Relaxed structures: R-3m RbHoS2(10-14) on P-4m2 AlInP2(100) [zincblende (110)]

2 cells of RbHoS2(10-14) on 3 of AlInP2(100), with [1-210] along [010]; the film is strained by −0.6% and −4.2% in the plane and +1.3% along its normal. The learned potential PET-MAD placed the film on the substrate, for up to three pairs of terminations. DFT then relaxed up to 6 Å on each side of the interface, with the rest of the substrate held and the rest of the film rigid, and the same atoms of each slab alone.

The interface (15 Al, 14 Ho, 15 In, 30 P, 14 Rb and 28 S atoms), relaxed in r2SCAN+rVV10:
116
Lattice="3.9996 0 0 0 17.0639 0 0 0 53.76" pbc="T T F"
P 1.995 3.938 7.061
P 1.995 9.625 7.061
P 1.995 15.313 7.061
In 3.994 5.266 7.643
In 3.994 10.954 7.643
In 3.994 16.642 7.643
Al 2.001 2.82 9.149
Al 2.001 8.508 9.149
Al 2.001 14.196 9.149
P 0 1.528 9.199
P 0 7.216 9.199
P 0 12.904 9.199
P 2.001 4.105 11.192
In 0.002 5.67 11.239
P 2.001 9.793 11.192
In 0.002 11.358 11.239
P 2.001 15.481 11.192
In 0.002 17.046 11.239
P 0 1.55 13.207
Al 2 2.844 13.207
P 0 7.238 13.207
Al 2 8.532 13.207
P 0 12.925 13.207
Al 2 14.22 13.207
In 0 0 15.207
P 2 4.138 15.207
In 0 5.688 15.207
P 2 9.826 15.207
In 0 11.376 15.207
P 2 15.514 15.207
P 0 1.55 17.207
Al 2 2.844 17.207
P 0 7.238 17.207
Al 2 8.532 17.207
P 0 12.925 17.207
Al 2 14.22 17.207
In 0 0 19.206
P 2 4.138 19.206
In 0 5.688 19.206
P 2 9.826 19.206
In 0 11.376 19.206
P 2 15.514 19.206
Al 1.999 14.139 21.08
P 3.999 1.644 21.177
Al 1.999 8.497 21.221
P 3.999 12.898 21.177
Al 1.999 2.939 21.324
P 3.999 7.152 21.311
P 1.998 15.552 22.927
In 3.998 17.029 23.026
P 1.998 9.918 23.139
In 3.998 11.421 23.238
In 3.998 5.689 23.459
P 1.998 4.036 23.556
Al 1.997 14.026 24.631
Al 1.998 8.735 25.176
P 3.997 13.013 25.236
P 3.998 0.995 25.265
Al 1.998 2.205 25.343
P 3.998 7.448 25.343
S 1.999 10.095 27.067
Rb 3.999 4.725 27.173
S 1.999 2.314 27.719
Ho 3.998 8.459 28.019
Ho 0 0.363 28.052
Rb 0.004 12.823 28.321
S 2 15.62 28.338
S 1.999 6.755 28.586
S 0 9.16 30.667
S 0 0.617 30.77
Rb 2.001 3.185 30.895
Ho 2 15.868 31.107
Ho 2 7.297 31.173
Rb 2 11.541 31.3
S 0 14.031 31.423
S 0 5.54 31.504
S 2 7.519 33.891
S 2 16.051 33.891
Rb 0.001 1.406 34.162
Ho 0 5.673 34.16
Rb 0.001 9.938 34.162
Ho 0 14.205 34.16
S 1.999 3.826 34.434
S 1.999 12.358 34.434
S 0.001 5.78 36.903
S 0.001 14.312 36.903
Ho 2 3.935 37.171
Rb 2 8.199 37.174
Ho 2 12.467 37.171
Rb 2 16.731 37.174
S 3.998 2.087 37.446
S 3.998 10.619 37.446
S 2 4.042 39.914
S 2 12.574 39.914
Ho 0 2.196 40.183
Rb 0.001 6.461 40.185
Ho 0 10.728 40.183
Rb 0.001 14.993 40.185
S 1.999 0.349 40.457
S 1.999 8.881 40.457
S 0 2.296 42.962
S 0 10.828 42.962
Ho 1.999 0.501 43.22
Ho 1.999 9.033 43.22
Rb 2.001 4.693 43.272
Rb 2.001 13.225 43.272
S 3.997 7.16 43.376
S 3.997 15.692 43.376
S 1.999 0.483 45.994
Ho 3.999 7.132 46.019
S 1.999 9.015 45.994
Ho 3.999 15.664 46.019
S 1.999 5.441 46.514
S 1.999 13.973 46.514
Rb 0.003 2.922 46.656
Rb 0.003 11.454 46.656

The strained slab of R-3m RbHoS2(10-14) alone (14 Ho, 14 Rb and 28 S atoms), relaxed in r2SCAN+rVV10:
56
Lattice="3.9996 0 0 0 17.0639 0 0 0 32" pbc="T T F"
Rb 0.001 4.914 6.542
Rb 0.002 13.444 6.575
S 2 2.379 6.704
S 1.999 10.906 6.706
Ho 0 0.697 7.211
S 2 7.36 7.228
Ho 3.999 9.225 7.211
S 2 15.897 7.229
S 0 0.674 9.819
S 0 9.204 9.819
Rb 2 3.155 9.95
Rb 2 11.684 9.949
Ho 2 7.342 9.984
Ho 2 15.877 9.984
S 0 5.564 10.239
S 0.001 14.096 10.237
S 2.001 7.507 12.729
S 2.001 16.039 12.729
Rb 0.001 1.394 13.001
Ho 0.001 5.662 12.998
Rb 0.001 9.926 13.001
Ho 0.001 14.194 12.998
S 2 3.814 13.272
S 2 12.346 13.272
S 0.002 5.769 15.741
S 0.002 14.3 15.741
Ho 2 3.923 16.01
Rb 2.001 8.188 16.012
Ho 2 12.455 16.01
Rb 2.001 16.72 16.012
S 0 2.075 16.284
S 0 10.607 16.284
S 2.001 4.03 18.753
S 2.001 12.562 18.753
Ho 0.001 2.185 19.021
Rb 0.001 6.449 19.024
Ho 0.001 10.717 19.021
Rb 0.001 14.981 19.024
S 2 0.337 19.296
S 2 8.869 19.296
S 0.001 2.284 21.801
S 0.001 10.816 21.801
Ho 2 0.489 22.058
Rb 2.002 4.681 22.111
Ho 2 9.021 22.058
Rb 2.002 13.213 22.111
S 3.998 7.148 22.215
S 3.998 15.68 22.215
S 2 0.471 24.833
S 2 9.003 24.833
Ho 0 7.12 24.857
Ho 0 15.652 24.857
S 2 5.429 25.353
S 2 13.961 25.353
Rb 0.004 2.91 25.494
Rb 0.004 11.442 25.494

The interface (15 Al, 14 Ho, 15 In, 30 P, 14 Rb and 28 S atoms), relaxed in r2SCAN+rVV10:
116
Lattice="3.9996 0 0 0 17.0639 0 0 0 53.76" pbc="T T F"
P 3.997 1.447 7.056
P 3.997 7.135 7.056
P 3.997 12.823 7.056
Al 1.998 2.474 7.731
Al 1.998 8.162 7.731
Al 1.998 13.85 7.731
In 0.002 0.021 9.181
In 0.002 5.709 9.181
In 0.002 11.397 9.181
P 2 4.163 9.349
P 2 9.851 9.349
P 2 15.539 9.349
P 0.001 1.526 11.268
Al 2.001 2.829 11.325
P 0.001 7.214 11.268
Al 2.001 8.517 11.325
P 0.001 12.902 11.268
Al 2.001 14.204 11.325
In 0 0 13.297
P 2 4.138 13.297
In 0 5.688 13.297
P 2 9.826 13.297
In 0 11.376 13.297
P 2 15.514 13.297
P 0 1.55 15.297
Al 2 2.844 15.297
P 0 7.238 15.297
Al 2 8.532 15.297
P 0 12.925 15.297
Al 2 14.22 15.297
In 0 0 17.297
P 2 4.138 17.297
In 0 5.688 17.297
P 2 9.826 17.297
In 0 11.376 17.297
P 2 15.514 17.297
P 0 1.55 19.297
Al 2 2.844 19.297
P 0 7.238 19.297
Al 2 8.532 19.297
P 0 12.925 19.297
Al 2 14.22 19.297
P 1.999 4.239 21.245
P 1.999 15.515 21.224
In 3.999 17.003 21.203
In 0 11.338 21.317
In 3.998 5.806 21.423
P 2 9.748 21.38
P 3.998 1.541 23.125
Al 1.998 2.782 23.09
P 3.999 13.022 23.224
Al 1.999 14.292 23.237
Al 1.999 8.593 23.532
P 3.999 7.193 23.647
In 3.998 16.884 24.91
P 1.998 3.636 25.226
In 3.998 11.553 25.243
P 1.998 15.482 25.248
In 3.998 5.095 25.258
P 1.998 10.027 25.421
Rb 1.998 7.31 27.418
S 3.998 12.851 27.495
S 3.998 4.879 27.937
Ho 1.998 2.982 28.08
S 3.998 1.118 28.241
Ho 1.998 11.11 28.171
Rb 2.001 15.471 28.323
S 3.998 9.388 28.598
S 1.998 3.03 30.805
S 1.998 11.571 30.838
Ho 3.998 1.234 31.106
Rb 3.999 5.557 31.085
Ho 3.998 9.71 31.214
Rb 3.998 13.978 31.198
S 1.998 16.472 31.422
S 1.998 7.936 31.497
S 3.999 1.385 33.904
S 3.999 9.917 33.904
Rb 1.999 3.804 34.175
Ho 1.998 8.072 34.172
Rb 1.999 12.336 34.175
Ho 1.998 16.604 34.172
S 3.997 6.224 34.447
S 3.997 14.756 34.447
S 1.999 8.179 36.915
S 1.999 16.711 36.915
Rb 3.998 2.066 37.187
Ho 3.998 6.333 37.184
Rb 3.998 10.598 37.187
Ho 3.998 14.865 37.184
S 1.997 4.486 37.458
S 1.997 13.018 37.458
S 3.999 6.44 39.927
S 3.999 14.972 39.927
Rb 1.999 0.327 40.198
Ho 1.998 4.595 40.196
Rb 1.999 8.859 40.198
Ho 1.998 13.127 40.196
S 3.997 2.747 40.47
S 3.997 11.279 40.47
S 1.998 4.695 42.975
S 1.998 13.227 42.975
Ho 3.997 2.899 43.233
Ho 3.997 11.431 43.233
Rb 0 7.091 43.285
Rb 0 15.623 43.285
S 1.996 1.027 43.389
S 1.996 9.559 43.389
Ho 1.997 0.999 46.031
S 3.997 2.881 46.007
Ho 1.997 9.531 46.031
S 3.997 11.413 46.007
S 3.997 7.84 46.527
S 3.997 16.372 46.527
Rb 2.001 5.321 46.668
Rb 2.001 13.853 46.668
